Relaxed structures from a DFT study of the intrinsic stacking fault on (111) in a random zinc-blende GaAs0.75Sb0.25 alloy

They can include metastable forms and reference structures, such as a clean host or a free molecule. Learned potentials proposed many of the starting structures, and made any amorphous part.

The alloy (54 As, 72 Ga and 18 Sb atoms), relaxed in r2SCAN:
144
Lattice="12.2726 -7.0856 0 0 14.1711 0 0 -2.3619 20.0728" pbc="T T T"
Ga 4.114 4.705 0.23
Ga 6.12 1.199 0.285
Ga 6.151 8.303 0.285
Ga 8.186 -2.342 0.415
Ga 10.128 1.216 0.445
Ga 8.157 4.741 0.387
Ga 10.1 -5.872 0.476
Ga 4.197 -2.277 0.505
Ga 2.156 1.196 0.479
Ga 0 4.577 0.471
Ga 12.147 4.649 0.505
Ga 2.182 8.216 0.486
Sb 4.059 4.711 2.838
As 10.233 -5.897 2.949
As 8.225 -2.366 2.912
As 12.233 -2.384 2.938
As 1.993 1.138 2.944
Sb 6.141 1.14 2.892
As 10.26 1.181 2.91
As 8.271 4.732 2.865
As 2.019 8.326 2.939
Sb 6.16 8.332 2.898
As 4.078 -2.352 2.98
As 12.242 4.718 2.962
Ga 10.213 -1.164 3.75
Ga 8.293 2.408 3.675
Ga 12.255 2.384 3.748
Ga 6.249 5.852 3.684
Ga 1.939 5.991 3.667
Ga 8.3 -4.656 3.815
Ga 12.259 -4.737 3.76
Ga 6.173 -1.322 3.799
Ga 2.015 -1.202 3.753
Ga 3.975 2.278 3.783
Ga 10.246 5.935 3.77
Ga 3.995 9.493 3.833
As 12.229 -4.771 6.241
As 2.021 -1.213 6.236
As 4.024 2.251 6.21
As 0.017 9.484 6.235
As 8.21 -4.679 6.28
As 6.14 -1.262 6.258
As 10.202 -1.203 6.251
Sb 8.224 2.339 6.274
Sb 1.997 5.912 6.264
Sb 6.167 5.933 6.287
As 10.284 5.953 6.256
As 4.072 9.515 6.312
Ga 4.086 -0.085 6.974
Ga 2.016 3.397 7.011
Ga 5.992 3.441 7.042
Ga 6.141 -3.565 7.119
Ga 10.234 -3.533 7.091
Ga 8.155 -0.141 7.121
Ga 0.032 -0.003 7.089
Ga 12.142 0.085 7.098
Ga 10.349 3.643 7.107
Ga 8.32 7.17 7.13
Ga 2.033 10.639 7.124
Ga 4.071 7.218 7.182
As 12.236 0.086 9.547
As 12.236 -7.119 9.587
As 6.15 -3.577 9.599
As 10.172 -3.532 9.564
Sb 4.097 -0.071 9.598
As 8.207 -0.055 9.6
Sb 2.005 3.55 9.609
Sb 6.166 3.537 9.627
As 10.322 3.577 9.557
As 8.232 7.168 9.589
As 2.021 10.606 9.618
As 4.088 7.173 9.652
Ga 12.121 -2.244 10.294
Ga 10.21 1.218 10.316
Ga 8.341 4.814 10.291
Ga 10.256 -5.873 10.414
Ga 8.154 -2.382 10.442
Ga 6.16 8.285 10.442
Ga 4.092 -2.524 10.472
Ga 1.94 1.092 10.522
Ga 4.1 4.86 10.525
Ga 2.014 8.282 10.452
Ga 0.024 11.813 10.474
Ga 6.238 1.092 10.568
As 10.249 -5.896 12.895
As 8.095 -2.39 12.938
Sb 12.268 -2.353 12.901
Sb 10.207 1.194 12.945
Sb 8.194 4.762 12.914
As 6.117 8.314 12.932
As 4.091 -2.397 12.957
As 2.052 1.102 12.981
As 6.094 1.115 13.045
As 4.116 4.746 12.989
As 2.098 8.297 12.956
As 0.058 11.852 12.975
Ga 10.11 -3.585 13.705
Ga 2.139 3.456 13.677
Ga 8.176 7.234 13.713
Ga 12.263 -7.061 13.816
Ga 6.093 -3.547 13.806
Ga 4.064 -0.073 13.813
Ga 6.082 3.483 13.831
Ga 4.125 7.104 13.803
Ga 2.074 10.642 13.776
Ga 8.094 -0.083 13.875
Ga 10.331 3.627 13.872
Ga 0.109 7.156 13.852
As 6.074 -3.488 16.31
Sb 10.194 -3.542 16.32
As 0.011 -0.065 16.306
As 4.093 -0.046 16.319
Sb 2.11 3.507 16.293
As 6.153 3.513 16.323
As 10.247 3.502 16.334
As 4.107 7.139 16.293
Sb 8.165 7.096 16.338
As 0.014 7.177 16.311
As 2.049 10.637 16.252
As 8.159 -0.003 16.352
Ga 4.045 -2.371 17.138
Ga 6.119 1.171 17.12
Ga 0.033 4.864 17.084
Ga 2.063 8.306 17.052
Ga 0.005 11.76 17.063
Ga 8.063 -2.319 17.208
Ga 2.041 1.028 17.184
Ga 10.221 1.169 17.155
Ga 8.203 4.605 17.157
Ga 4.208 4.808 17.154
Ga 6.044 8.392 17.193
Ga 10.34 -5.979 17.276
As 4.115 -2.353 19.627
As 6.156 1.181 19.579
As 10.154 1.168 19.649
As 4.156 4.721 19.611
As 8.158 4.71 19.63
As 10.207 -5.928 19.728
As 6.146 -5.848 19.656
As 8.143 -2.358 19.666
As 2.059 1.124 19.651
Sb 0.008 4.696 19.687
Sb 12.255 4.737 19.678
Sb 2.082 8.292 19.669

The alloy (54 As, 72 Ga and 18 Sb atoms), relaxed in r2SCAN:
144
Lattice="12.2726 -7.0856 0 0 14.1711 0 2.0454 1.1809 20.0737" pbc="T T T"
Ga 4.116 4.705 0.233
Ga 6.122 1.202 0.266
Ga 6.149 8.298 0.296
Ga 8.188 -2.342 0.4
Ga 8.159 4.734 0.397
Ga 12.265 -2.511 0.463
Ga 4.185 -2.283 0.499
Ga 2.144 1.196 0.465
Ga 10.125 1.218 0.451
Ga 12.155 4.65 0.516
Ga 2.189 8.224 0.507
Ga 10.107 8.303 0.473
Sb 4.059 4.706 2.84
As 8.222 -2.369 2.902
As 12.228 -2.39 2.932
As 1.988 1.136 2.934
Sb 6.142 1.136 2.876
As 10.255 1.177 2.916
As 8.27 4.725 2.872
Sb 6.157 8.327 2.906
As 10.233 8.273 2.945
As 12.243 4.715 2.969
As 2.019 8.327 2.955
As 4.07 11.813 2.977
Ga 10.211 -1.17 3.747
Ga 8.289 2.403 3.679
Ga 6.249 5.848 3.688
Ga 1.936 5.987 3.666
Ga 12.257 -4.74 3.757
Ga 6.168 -1.324 3.789
Ga 3.976 2.27 3.774
Ga 12.251 2.381 3.756
Ga 10.247 5.935 3.768
Ga 3.996 9.492 3.845
Ga 8.3 9.514 3.812
Ga 2.013 12.973 3.753
As 12.23 -4.768 6.238
As 10.204 -1.205 6.248
As 4.034 2.253 6.203
As 12.287 2.402 6.243
As 2.022 12.97 6.236
As 6.138 -1.257 6.253
Sb 8.225 2.341 6.276
Sb 2 5.917 6.264
Sb 6.173 5.939 6.287
As 10.291 5.96 6.257
As 4.076 9.518 6.321
As 8.213 9.496 6.279
Ga 4.085 -0.081 6.982
Ga 2.022 3.396 6.99
Ga 5.998 3.45 7.045
Ga 10.236 -3.535 7.093
Ga 8.157 -0.142 7.112
Ga 12.139 0.083 7.101
Ga 10.344 3.65 7.109
Ga 12.307 7.092 7.103
Ga 8.328 7.172 7.128
Ga 2.034 10.65 7.113
Ga 6.144 10.612 7.121
Ga 4.078 7.217 7.19
As 12.228 0.078 9.55
As 10.17 -3.543 9.568
Sb 4.086 -0.07 9.61
As 8.209 -0.057 9.587
Sb 2.003 3.537 9.582
Sb 6.17 3.544 9.631
As 10.312 3.586 9.56
As 12.234 7.061 9.608
As 8.24 7.164 9.588
As 2.021 10.616 9.598
As 6.155 10.594 9.602
As 4.098 7.163 9.661
Ga 12.128 -2.264 10.279
Ga 10.201 1.227 10.31
Ga 8.338 4.825 10.326
Ga 8.161 -2.378 10.442
Ga 2.015 8.293 10.411
Ga 6.184 8.281 10.441
Ga 10.246 8.294 10.448
Ga 6.242 1.093 10.545
Ga 12.296 4.727 10.464
Ga 4.081 4.834 10.521
Ga 4.093 11.641 10.472
Ga 1.934 1.108 10.554
As 8.107 -2.379 12.939
Sb 12.276 -2.384 12.885
Sb 10.203 1.206 12.937
As 2.106 8.315 12.894
As 6.154 8.303 12.93
As 10.232 8.275 12.942
As 2.041 1.126 13.021
As 6.101 1.122 13.014
As 4.091 4.711 12.986
Sb 8.193 4.769 12.963
As 12.327 4.762 12.96
As 4.092 11.764 12.958
Ga 10.115 -3.57 13.733
Ga 12.4 0.058 13.73
Ga 4.127 7.093 13.675
Ga 4.075 -0.064 13.763
Ga 2.118 3.473 13.813
Ga 6.068 3.474 13.837
Ga 12.255 7.09 13.819
Ga 8.181 7.223 13.84
Ga 2.059 10.642 13.775
Ga 6.113 10.619 13.788
Ga 8.088 -0.067 13.871
Ga 10.345 3.631 13.896
As 4.088 -0.009 16.242
Sb 12.285 0.023 16.334
As 2.083 3.458 16.301
As 6.138 3.5 16.333
As 12.257 7.031 16.303
Sb 4.146 7.071 16.293
As 8.203 7.101 16.329
As 2.032 10.707 16.262
As 6.14 10.674 16.283
Sb 10.19 -3.562 16.355
As 8.114 0.04 16.352
As 10.233 3.578 16.363
Ga 2.034 1.109 17.036
Ga 4.086 11.829 17.024
Ga 6.078 1.167 17.145
Ga 8.172 4.742 17.097
Ga 2.093 8.43 17.131
Ga 12.392 -2.443 17.23
Ga 8.075 -2.256 17.21
Ga 10.126 1.237 17.18
Ga 4.089 4.581 17.185
Ga 12.277 4.719 17.178
Ga 10.248 8.141 17.202
Ga 6.245 8.361 17.167
As 6.154 1.19 19.629
As 10.194 1.188 19.647
As 4.104 4.675 19.65
As 8.204 4.732 19.564
As 6.198 8.265 19.621
As 12.251 -2.388 19.698
As 8.187 -2.313 19.667
Sb 2.02 1.184 19.659
As 12.211 4.715 19.666
As 10.208 8.247 19.661
Sb 2.062 8.251 19.721
Sb 4.118 11.827 19.651

The alloy (54 As, 72 Ga and 18 Sb atoms), relaxed in r2SCAN:
144
Lattice="12.2726 -7.0856 0 0 14.1711 0 -2.0454 1.1809 20.0742" pbc="T T T"
Ga 4.116 4.703 0.225
Ga 6.123 1.201 0.276
Ga 6.156 8.307 0.297
Ga 8.183 -2.338 0.411
Ga 10.122 1.222 0.442
Ga 8.162 4.739 0.396
Ga 4.2 -2.28 0.504
Ga 2.153 1.195 0.464
Ga -0.002 4.574 0.464
Ga 12.145 4.644 0.504
Ga 2.184 8.217 0.491
Ga 10.102 8.298 0.487
Sb 4.063 4.706 2.833
As 8.225 -2.367 2.91
As 1.996 1.135 2.932
Sb 6.145 1.136 2.885
As 10.257 1.181 2.91
As -0.038 4.696 2.932
As 8.276 4.728 2.871
As 2.021 8.323 2.943
Sb 6.164 8.331 2.905
As 10.236 -5.899 2.955
As -0.031 11.797 2.962
As 4.079 11.814 2.98
Ga 10.215 -1.166 3.746
Ga 8.29 2.406 3.683
Ga 6.252 5.85 3.681
Ga 1.94 5.986 3.661
Ga 2.012 12.969 3.747
Ga 8.302 -4.655 3.818
Ga 6.172 -1.324 3.8
Ga -0.008 2.345 3.756
Ga 3.977 2.274 3.775
Ga 10.251 5.935 3.773
Ga -0.019 9.463 3.752
Ga 3.996 9.49 3.838
As 10.202 -1.202 6.249
As -0.038 2.317 6.238
As 4.024 2.257 6.203
As 0.01 9.481 6.24
As 2.011 12.966 6.232
As 8.209 -4.672 6.282
As 6.133 -1.259 6.26
Sb 8.217 2.345 6.282
Sb 1.997 5.915 6.257
Sb 6.171 5.942 6.283
As 10.288 5.962 6.259
As 4.069 9.515 6.316
Ga 4.076 -0.08 6.966
Ga 2.02 3.402 7.004
Ga 5.986 3.455 7.045
Ga 10.241 -3.537 7.081
Ga 8.153 -0.141 7.117
Ga 0.029 0.007 7.11
Ga 10.345 3.652 7.104
Ga -0.13 7.164 7.107
Ga 8.325 7.177 7.13
Ga 2.028 10.644 7.111
Ga 6.136 10.607 7.125
Ga 4.072 7.213 7.182
As 10.183 -3.551 9.551
Sb 4.079 -0.066 9.587
As 8.211 -0.059 9.59
Sb 2.008 3.55 9.602
Sb 6.156 3.552 9.632
As 10.321 3.591 9.55
As -0.03 7.156 9.559
As 8.24 7.168 9.591
As 2.019 10.61 9.598
As 6.149 10.582 9.605
As -0.041 14.152 9.62
As 4.092 7.154 9.655
Ga 10.215 1.231 10.29
Ga -0.151 4.814 10.306
Ga 8.337 4.821 10.297
Ga 8.177 -2.399 10.411
Ga 2.031 8.29 10.431
Ga 6.166 8.26 10.443
Ga 10.241 -5.868 10.467
Ga 1.941 1.115 10.549
Ga 6.227 1.096 10.526
Ga 4.084 11.653 10.454
Ga 0.03 11.816 10.471
Ga 4.079 4.849 10.567
As 8.128 -2.421 12.893
Sb 10.218 1.211 12.906
Sb -0.006 4.692 12.921
Sb 8.183 4.766 12.923
As 2.13 8.314 12.926
As 6.126 8.277 12.932
As 4.081 11.785 12.934
As 10.224 -5.883 12.972
As 2.054 1.137 13.014
As 6.078 1.123 12.992
As 4.087 4.731 13.046
As 0.071 11.852 12.969
Ga 8.082 -0.099 13.724
Ga 0.14 7.15 13.725
Ga 6.099 10.615 13.687
Ga 10.114 -3.565 13.835
Ga 4.064 -0.06 13.799
Ga -0.001 0.025 13.801
Ga 2.116 3.465 13.849
Ga 6.077 3.47 13.831
Ga 4.122 7.1 13.825
Ga 8.16 7.207 13.82
Ga 2.085 10.642 13.797
Ga 10.334 3.645 13.853
As 10.224 -3.616 16.317
As -0.01 0.012 16.27
As 4.029 0.041 16.304
Sb 8.165 -0.011 16.334
As 2.066 3.499 16.341
As 6.114 3.544 16.321
As 10.239 3.64 16.312
Sb 0.075 7.079 16.325
As 4.119 7.078 16.322
As 8.172 7.058 16.299
Sb 6.116 10.613 16.323
As 2.055 10.677 16.29
Ga 2.003 1.167 17.141
Ga 10.259 1.333 17.104
Ga 4.089 4.729 17.115
Ga 8.166 4.723 17.134
Ga 10.207 8.211 17.061
Ga 0.015 11.848 17.055
Ga 4 -2.25 17.183
Ga 6.021 1.223 17.187
Ga -0.005 4.576 17.164
Ga 6.157 8.149 17.19
Ga 2.175 8.362 17.177
Ga 8.283 -2.449 17.281
As 2.072 1.187 19.627
As 0.012 4.669 19.637
As 4.118 4.73 19.576
As 8.107 4.715 19.637
As 2.118 8.267 19.627
As 8.154 -2.389 19.732
As 4.103 -2.308 19.65
As 6.099 1.187 19.652
Sb 10.232 1.159 19.702
As 6.114 8.251 19.654
Sb 10.201 8.274 19.677
Sb 0.037 11.834 19.672

The alloy (54 As, 72 Ga and 18 Sb atoms), relaxed in r2SCAN:
144
Lattice="12.2726 -7.0856 0 0 14.1711 0 2.0454 1.1809 20.075" pbc="T T T"
Ga 6.146 1.207 0.259
Ga 4.121 4.695 0.266
Ga 6.12 8.283 0.276
Ga 12.264 -2.518 0.437
Ga 8.188 -2.333 0.411
Ga 8.171 4.751 0.398
Ga 4.179 -2.282 0.508
Ga 2.16 1.194 0.467
Ga 10.142 1.234 0.47
Ga 12.161 4.657 0.516
Ga 2.164 8.212 0.516
Ga 10.109 8.304 0.496
As 8.223 -2.364 2.911
As 12.227 -2.392 2.914
As 1.998 1.138 2.937
Sb 6.152 1.136 2.874
As 10.266 1.183 2.928
Sb 4.067 4.703 2.867
As 8.277 4.734 2.875
Sb 6.149 8.315 2.891
As 12.248 4.72 2.973
As 2.009 8.323 2.959
As 10.24 8.274 2.96
As 4.071 11.816 2.982
Ga 10.216 -1.17 3.748
Ga 8.293 2.409 3.679
Ga 6.256 5.848 3.704
Ga 1.93 5.98 3.664
Ga 12.266 -4.736 3.757
Ga 6.168 -1.322 3.797
Ga 3.984 2.265 3.784
Ga 12.253 2.387 3.77
Ga 10.251 5.936 3.779
Ga 3.993 9.489 3.834
Ga 8.291 9.51 3.802
Ga 2.017 12.975 3.759
As 12.234 -4.768 6.237
As 10.204 -1.207 6.25
As 4.032 2.248 6.213
As 2.023 12.968 6.241
As 6.133 -1.261 6.26
Sb 8.223 2.343 6.276
As 12.284 2.401 6.255
Sb 1.988 5.91 6.262
Sb 6.17 5.938 6.302
As 10.288 5.959 6.266
As 4.068 9.516 6.31
As 8.203 9.488 6.272
Ga 4.085 -0.081 6.993
Ga 2.023 3.395 7.006
Ga 10.232 -3.543 7.078
Ga 8.156 -0.141 7.109
Ga 12.137 0.082 7.112
Ga 5.996 3.447 7.052
Ga 10.342 3.651 7.119
Ga 12.309 7.091 7.098
Ga 8.325 7.172 7.144
Ga 2.034 10.647 7.118
Ga 6.137 10.603 7.12
Ga 4.064 7.219 7.177
As 10.172 -3.555 9.551
Sb 4.098 -0.062 9.621
As 8.215 -0.056 9.583
As 12.231 0.076 9.564
Sb 2.014 3.549 9.602
Sb 6.173 3.549 9.638
As 10.319 3.592 9.569
As 12.251 7.064 9.599
As 4.078 7.173 9.648
As 8.243 7.168 9.609
As 2.031 10.618 9.605
As 6.149 10.581 9.601
Ga 12.115 -2.274 10.279
Ga 10.205 1.231 10.309
Ga 8.339 4.824 10.331
Ga 8.163 -2.389 10.406
Ga 2.007 8.299 10.434
Ga 6.157 8.261 10.439
Ga 10.269 8.289 10.443
Ga 6.257 1.101 10.547
Ga 12.31 4.735 10.456
Ga 4.095 4.864 10.518
Ga 4.1 11.65 10.471
Ga 1.944 1.114 10.552
As 8.105 -2.411 12.874
Sb 12.257 -2.395 12.872
Sb 10.204 1.203 12.924
As 12.331 4.76 12.936
As 2.077 8.325 12.915
As 6.12 8.281 12.914
As 10.253 8.258 12.924
As 4.097 11.778 12.943
As 2.048 1.13 13.007
As 6.11 1.13 13.003
As 4.093 4.756 12.967
Sb 8.188 4.763 12.957
Ga 10.092 -1.27 13.73
Ga 2.096 5.98 13.692
Ga 8.18 9.422 13.671
Ga 4.114 9.459 13.746
Ga 12.278 -4.831 13.818
Ga 6.115 -1.223 13.771
Ga 4.081 2.366 13.755
Ga 12.36 2.44 13.806
Ga 6.05 5.987 13.831
Ga 10.347 5.954 13.833
Ga 2.084 12.958 13.771
Ga 8.067 2.325 13.904
As 4.078 9.468 16.228
As 12.306 -4.801 16.3
As 6.086 -1.153 16.261
Sb 10.183 -1.163 16.338
As 4.123 2.336 16.252
As 12.282 2.461 16.291
Sb 2.063 5.899 16.305
As 6.13 5.884 16.32
As 10.291 5.899 16.316
Sb 8.168 9.427 16.308
As 2.048 12.973 16.251
As 8.157 2.393 16.371
Ga 2.093 1.147 17.025
Ga 4.08 11.815 17.017
Ga 6.118 1.169 17.136
Ga 8.214 4.769 17.097
Ga 2.036 8.401 17.074
Ga 12.258 -2.508 17.224
Ga 8.025 -2.285 17.239
Ga 10.262 1.322 17.167
Ga 4.182 4.628 17.169
Ga 12.309 4.758 17.162
Ga 6.002 8.208 17.152
Ga 10.334 8.199 17.19
As 6.173 1.188 19.633
As 10.233 1.206 19.648
As 8.22 4.746 19.577
As 6.145 8.236 19.622
As 12.227 -2.399 19.703
As 8.179 -2.315 19.696
Sb 2.029 1.196 19.662
As 4.125 4.67 19.651
As 12.216 4.726 19.665
Sb 2.046 8.245 19.689
As 10.214 8.269 19.661
Sb 4.118 11.818 19.655

The alloy (54 As, 72 Ga and 18 Sb atoms), relaxed in r2SCAN:
144
Lattice="12.2726 -7.0856 0 0 14.1711 0 -2.0454 1.1809 20.0743" pbc="T T T"
Ga 4.121 4.701 0.234
Ga 6.155 1.181 0.282
Ga 6.123 8.309 0.304
Ga 10.136 1.223 0.433
Ga -0.025 4.58 0.448
Ga 8.168 4.745 0.402
Ga 4.208 -2.288 0.476
Ga 8.166 -2.335 0.454
Ga 2.165 1.188 0.481
Ga 12.152 4.651 0.526
Ga 2.168 8.225 0.516
Ga 10.079 8.31 0.463
Sb 4.065 4.708 2.844
As 10.231 -5.894 2.94
As 8.211 -2.363 2.939
As 2.002 1.135 2.944
Sb 6.157 1.127 2.891
As 10.262 1.181 2.904
As -0.053 4.699 2.92
As 8.279 4.737 2.875
Sb 6.15 8.329 2.911
As 2.008 8.325 2.959
As -0.028 11.8 2.98
As 4.083 11.811 2.962
Ga -0.012 2.348 3.747
Ga 8.298 2.41 3.676
Ga 6.254 5.851 3.695
Ga 1.931 5.981 3.659
Ga 2.025 12.967 3.749
Ga 8.297 -4.66 3.818
Ga 6.16 -1.325 3.818
Ga 10.211 -1.162 3.752
Ga 3.989 2.271 3.778
Ga 10.251 5.942 3.777
Ga -0.025 9.466 3.768
Ga 3.989 9.493 3.838
As 4.036 2.249 6.208
As -0.036 2.317 6.23
As 2.028 12.963 6.234
As 8.21 -4.68 6.283
As 6.133 -1.263 6.274
As 10.206 -1.203 6.254
Sb 8.23 2.345 6.275
Sb 1.993 5.91 6.258
Sb 6.175 5.936 6.296
As 10.29 5.962 6.265
As 0.015 9.483 6.254
As 4.069 9.514 6.313
Ga 4.084 -0.082 6.995
Ga 2.026 3.395 7.001
Ga 5.997 3.445 7.048
Ga 10.238 -3.54 7.083
Ga 8.156 -0.137 7.111
Ga 0.04 0.005 7.092
Ga 10.348 3.652 7.118
Ga -0.13 7.167 7.116
Ga 8.326 7.175 7.146
Ga 2.036 10.646 7.119
Ga 6.136 10.601 7.124
Ga 4.068 7.214 7.173
As 10.17 -3.55 9.555
Sb 4.092 -0.067 9.623
As 8.208 -0.051 9.584
Sb 2.01 3.549 9.599
Sb 6.161 3.543 9.635
As 10.321 3.594 9.567
As -0.042 7.162 9.569
As 4.077 7.163 9.644
As 8.235 7.173 9.609
As 2.028 10.616 9.607
As 6.143 10.578 9.603
As -0.023 14.151 9.594
Ga 10.201 1.231 10.31
Ga -0.156 4.813 10.286
Ga 8.332 4.823 10.304
Ga 10.268 -5.88 10.441
Ga 8.155 -2.385 10.398
Ga 2.017 8.297 10.431
Ga 6.144 8.261 10.442
Ga 1.943 1.115 10.546
Ga 4.09 4.858 10.533
Ga 4.097 11.644 10.48
Ga 0.041 11.825 10.46
Ga 6.247 1.097 10.555
As 10.258 -5.909 12.92
As 8.093 -2.409 12.863
Sb 10.205 1.196 12.922
Sb -0.006 4.692 12.881
Sb 8.179 4.762 12.919
As 2.098 8.325 12.912
As 6.103 8.288 12.92
As 0.074 11.852 12.94
As 2.058 1.132 12.999
As 6.101 1.123 13.015
As 4.091 4.755 12.988
As 4.1 11.773 12.958
Ga 8.17 9.423 13.644
Ga 10.084 -1.287 13.717
Ga 2.098 5.994 13.715
Ga 2.106 -1.198 13.783
Ga 6.111 -1.23 13.798
Ga 0.025 2.249 13.815
Ga 4.077 2.363 13.786
Ga 10.331 5.943 13.793
Ga 6.059 5.993 13.82
Ga 0.107 9.515 13.773
Ga 4.11 9.469 13.804
Ga 8.059 2.335 13.877
As 0.033 9.536 16.242
As 2.08 -1.176 16.266
As 6.087 -1.166 16.3
Sb 10.167 -1.178 16.321
As 0.051 2.273 16.296
As 4.123 2.328 16.294
As 8.148 2.409 16.337
Sb 2.065 5.912 16.333
As 6.154 5.898 16.307
As 10.263 5.877 16.265
Sb 8.16 9.427 16.271
As 4.073 9.48 16.313
Ga 10.259 1.336 17.045
Ga 0.037 11.852 17.033
Ga 4.083 -2.333 17.135
Ga 2.087 1.149 17.127
Ga 6.148 1.166 17.142
Ga 4.218 4.65 17.143
Ga 8.201 4.759 17.132
Ga 10.322 8.181 17.085
Ga -0.027 4.567 17.203
Ga 6.028 8.204 17.176
Ga 2.016 8.407 17.167
Ga 8.026 -2.319 17.263
As 4.12 -2.32 19.63
As 2.093 1.19 19.626
As 6.13 1.167 19.634
As 4.14 4.711 19.607
As 8.12 4.728 19.646
As 2.075 8.272 19.632
Sb 10.206 -5.892 19.701
As 8.102 -2.365 19.729
Sb 10.243 1.164 19.668
As 0.01 4.665 19.674
As 6.078 8.262 19.653
Sb 0.031 11.833 19.665

The alloy (54 As, 72 Ga and 18 Sb atoms), relaxed in r2SCAN:
144
Lattice="12.2726 -7.0856 0 0 14.1711 0 0 -2.3619 20.0748" pbc="T T T"
Ga 6.124 1.201 0.303
Ga 4.119 4.685 0.265
Ga 6.14 8.288 0.293
Ga 8.18 -2.357 0.421
Ga 10.136 1.224 0.431
Ga 8.16 4.769 0.378
Ga 10.101 -5.853 0.477
Ga 12.268 -2.532 0.486
Ga 4.198 -2.281 0.504
Ga 2.159 1.208 0.453
Ga 12.151 4.674 0.545
Ga 2.178 8.2 0.459
As 10.233 -5.892 2.949
As 8.221 -2.376 2.918
As 12.23 -2.402 2.946
As 1.998 1.143 2.928
Sb 6.144 1.139 2.906
As 10.268 1.181 2.901
Sb 4.061 4.699 2.866
As 8.271 4.744 2.861
As 2.012 8.32 2.921
Sb 6.154 8.318 2.903
As 4.082 -2.356 2.978
As 12.244 4.726 2.992
Ga 10.212 -1.167 3.746
Ga 8.301 2.415 3.665
Ga 6.25 5.847 3.702
Ga 1.933 5.988 3.663
Ga 8.295 -4.664 3.818
Ga 12.263 -4.746 3.766
Ga 6.172 -1.325 3.807
Ga 2.024 -1.191 3.752
Ga 3.975 2.269 3.799
Ga 12.257 2.381 3.755
Ga 10.243 5.945 3.778
Ga 3.989 9.487 3.824
As 12.235 -4.769 6.244
As 2.028 -1.198 6.235
As 10.203 -1.201 6.249
As 4.028 2.253 6.224
As 0.016 9.486 6.245
As 8.206 -4.68 6.282
As 6.136 -1.259 6.266
Sb 8.231 2.349 6.265
Sb 1.992 5.917 6.261
Sb 6.171 5.939 6.302
As 10.286 5.967 6.264
As 4.068 9.517 6.303
Ga 4.087 -0.08 6.997
Ga 2.02 3.402 7.012
Ga 6.001 3.444 7.047
Ga 6.135 -3.568 7.12
Ga 10.234 -3.537 7.082
Ga 8.155 -0.135 7.109
Ga 0.039 0.004 7.099
Ga 12.14 0.083 7.113
Ga 10.349 3.656 7.111
Ga 8.324 7.174 7.148
Ga 2.035 10.651 7.11
Ga 4.067 7.22 7.178
As 12.251 -7.112 9.599
As 6.145 -3.596 9.601
As 10.168 -3.553 9.553
Sb 4.099 -0.067 9.625
As 8.208 -0.056 9.584
As 12.231 0.069 9.566
Sb 2.01 3.549 9.609
Sb 6.174 3.536 9.634
As 10.324 3.593 9.563
As 4.078 7.165 9.647
As 8.237 7.165 9.609
As 2.029 10.619 9.599
Ga 12.111 -2.279 10.295
Ga 10.202 1.23 10.293
Ga 8.338 4.819 10.319
Ga 10.268 -5.883 10.433
Ga 8.155 -2.39 10.406
Ga 2.011 8.302 10.425
Ga 6.151 8.259 10.442
Ga 4.098 -2.526 10.473
Ga 1.946 1.111 10.548
Ga 4.102 4.855 10.519
Ga 0.041 11.82 10.467
Ga 6.252 1.095 10.566
As 10.255 -5.911 12.91
As 4.1 -2.392 12.948
As 8.095 -2.41 12.877
Sb 12.257 -2.4 12.891
Sb 10.201 1.206 12.9
Sb 8.181 4.765 12.941
As 2.088 8.338 12.902
As 6.115 8.288 12.919
As 2.056 1.127 13.002
As 6.106 1.125 13.03
As 4.103 4.751 12.969
As 0.066 11.852 12.952
Ga 8.184 -4.752 13.66
Ga 10.081 -1.261 13.716
Ga 2.109 5.994 13.661
Ga 2.104 -1.205 13.788
Ga 6.108 -1.232 13.808
Ga 0.014 2.23 13.819
Ga 4.072 2.364 13.785
Ga 6.055 5.996 13.833
Ga 10.332 5.96 13.814
Ga 0.085 9.513 13.783
Ga 4.117 9.472 13.77
Ga 8.073 2.332 13.892
Sb 8.173 -4.757 16.294
As 2.076 -1.191 16.272
As 6.08 -1.171 16.31
Sb 10.171 -1.153 16.32
As 0.033 2.241 16.301
As 4.108 2.334 16.291
As 12.268 2.443 16.259
Sb 2.078 5.923 16.262
As 6.141 5.903 16.325
As 10.266 5.905 16.292
As 4.079 9.477 16.264
As 8.166 2.406 16.355
Ga 0.027 11.843 17.043
Ga 4.073 -2.368 17.132
Ga 2.082 1.134 17.129
Ga 6.145 1.181 17.115
Ga 0 4.567 17.077
Ga 4.187 4.657 17.147
Ga 8.207 4.767 17.117
Ga 2.02 8.412 17.076
Ga 10.315 -5.986 17.214
Ga 8.046 -2.321 17.243
Ga 10.247 1.326 17.18
Ga 6.014 8.225 17.178
As 4.126 -2.353 19.63
As 2.066 1.145 19.627
As 6.165 1.181 19.59
As 4.155 4.68 19.619
As 8.164 4.748 19.613
As 10.199 -5.922 19.697
As 8.143 -2.365 19.7
As 10.169 1.205 19.675
Sb 0.002 4.653 19.691
Sb 12.251 4.749 19.674
Sb 2.067 8.304 19.694
As 6.139 8.297 19.657
